Relaxed structures from a DFT study of interstitial Cu at the (10-12) twin boundary in WC-type TaN

They can include metastable forms and reference structures, such as a clean host or a free molecule. Learned potentials proposed many of the starting structures, and made any amorphous part.

A slab (88 N and 88 Ta atoms, net moment 3.4 μB), relaxed in r2SCAN with the first 24 atoms held:
176
Lattice="5.873 5.8473 0 -5.873 5.8473 0 0 0 40.48" pbc="T T F"
N -4.404 5.223 18.305
N -1.467 5.223 18.305
N 1.469 5.222 18.305
N 4.405 5.223 18.305
Ta -1.467 1.519 19.036
Ta 1.469 1.519 19.036
Ta -1.468 7.366 19.036
Ta 1.469 7.366 19.036
N 0.001 0.54 20.251
Ta -4.404 4.637 20.262
Ta -1.467 4.637 20.262
Ta 1.469 4.637 20.262
Ta 4.405 4.637 20.262
N -2.936 6.387 20.251
N 0.001 6.387 20.251
N 2.937 6.387 20.251
N -2.936 4.034 21.664
N 0.001 4.033 21.664
N 2.937 4.034 21.664
N 0.001 9.881 21.664
Ta 0.001 1.935 21.844
Ta -2.936 7.782 21.844
Ta 0.001 7.782 21.844
Ta 2.937 7.782 21.844
Ta -4.404 6.189 6.499
Ta -1.468 6.189 6.499
Ta 1.469 6.189 6.499
Ta 4.405 6.189 6.499
N 0.001 1.784 7.311
N -2.936 7.631 7.311
N 0.001 7.631 7.311
N 2.937 7.631 7.311
Ta -2.936 3.959 7.608
Ta 0 3.959 7.608
Ta 2.937 3.959 7.608
Ta 0 9.807 7.608
N -4.404 5.427 8.485
N -1.468 5.427 8.485
N 1.468 5.428 8.485
N 4.405 5.427 8.485
Ta -1.468 1.765 8.914
Ta 1.468 1.765 8.914
Ta -1.468 7.613 8.914
Ta 1.469 7.613 8.914
N -2.936 3.222 9.748
N 0 3.222 9.748
N 2.937 3.222 9.748
N 0 9.07 9.748
Ta -2.936 5.388 10.151
Ta 0 5.388 10.151
Ta 2.937 5.388 10.151
Ta 0 11.236 10.151
N -4.405 6.839 11.008
N -1.468 6.839 11.008
N 1.468 6.839 11.008
N 4.405 6.839 11.008
Ta -1.468 3.182 11.417
Ta 1.468 3.182 11.417
Ta -1.468 9.03 11.417
Ta 1.469 9.03 11.417
N -2.936 4.628 12.252
N 0 4.628 12.252
N 2.937 4.628 12.252
N 0 10.475 12.252
Ta 0 0.967 12.671
Ta -2.936 6.815 12.671
Ta 0 6.815 12.671
Ta 2.937 6.815 12.671
N -1.468 2.416 13.511
N 1.469 2.416 13.511
N -1.468 8.263 13.511
N 1.469 8.263 13.511
Ta -4.404 4.599 13.925
Ta -1.468 4.599 13.925
Ta 1.469 4.599 13.925
Ta 4.405 4.599 13.925
N 0 0.202 14.761
N -2.936 6.049 14.761
N 0.001 6.049 14.761
N 2.937 6.049 14.761
Ta 0.001 2.39 15.188
Ta -2.936 8.238 15.188
Ta 0.001 8.238 15.188
Ta 2.937 8.238 15.188
N -1.468 3.83 16.015
N 1.469 3.83 16.015
N -1.468 9.678 16.015
N 1.469 9.678 16.015
Ta -4.404 6.025 16.425
Ta -1.468 6.025 16.425
Ta 1.469 6.025 16.425
Ta 4.405 6.025 16.425
N 0 1.615 17.3
N -2.936 7.463 17.3
N 0.001 7.463 17.3
N 2.937 7.463 17.3
Ta -2.936 3.787 17.719
Ta 0.001 3.787 17.719
Ta 2.937 3.787 17.719
Ta 0.001 9.635 17.72
N -4.404 6.42 22.874
N -1.468 6.42 22.874
N 1.469 6.42 22.874
N 4.405 6.42 22.874
Ta -1.468 4.219 23.2
Ta 1.469 4.22 23.2
Ta -1.468 10.067 23.2
Ta 1.469 10.067 23.2
N 0 2.779 24.055
N -2.936 8.626 24.055
N 0 8.626 24.055
N 2.937 8.626 24.055
Ta 0.001 0.613 24.435
Ta -2.936 6.46 24.435
Ta 0.001 6.46 24.435
Ta 2.937 6.46 24.435
N -4.404 5.005 25.288
N -1.468 5.005 25.288
N 1.469 5.005 25.288
N 4.405 5.005 25.288
Ta -1.468 2.826 25.711
Ta 1.469 2.826 25.711
Ta -1.468 8.673 25.711
Ta 1.469 8.673 25.711
N 0.001 1.374 26.54
N -2.936 7.221 26.54
N 0.001 7.221 26.54
N 2.937 7.221 26.54
Ta -2.936 5.041 26.962
Ta 0.001 5.041 26.962
Ta 2.937 5.041 26.962
Ta 0.001 10.889 26.962
N -1.468 3.595 27.801
N 1.469 3.595 27.801
N -1.468 9.443 27.801
N 1.469 9.443 27.801
Ta -4.404 7.259 28.217
Ta -1.468 7.259 28.217
Ta 1.469 7.259 28.217
Ta 4.405 7.259 28.217
N -2.936 5.813 29.03
N 0 5.813 29.03
N 2.937 5.813 29.03
N 0.001 11.66 29.03
Ta -2.936 3.615 29.486
Ta 0.001 3.615 29.486
Ta 2.937 3.615 29.486
Ta 0.001 9.462 29.486
N -1.467 2.186 30.337
N 1.469 2.186 30.337
N -1.467 8.033 30.337
N 1.469 8.033 30.337
Ta -4.404 5.858 30.701
Ta -1.468 5.857 30.701
Ta 1.469 5.857 30.701
Ta 4.405 5.857 30.701
N -2.936 4.421 31.467
N 0.001 4.421 31.467
N 2.937 4.421 31.467
N 0.001 10.268 31.467
Ta 0 2.182 32.093
Ta -2.936 8.029 32.093
Ta 0 8.029 32.093
Ta 2.937 8.029 32.093
N -4.404 6.61 32.694
N -1.468 6.609 32.694
N 1.469 6.609 32.694
N 4.405 6.609 32.694
Ta -4.405 4.513 33.213
Ta -1.468 4.513 33.213
Ta 1.468 4.514 33.213
Ta 4.405 4.513 33.213
N -2.936 3.551 33.978
N 0 3.552 33.978
N 2.937 3.552 33.978
N 0 9.398 33.978
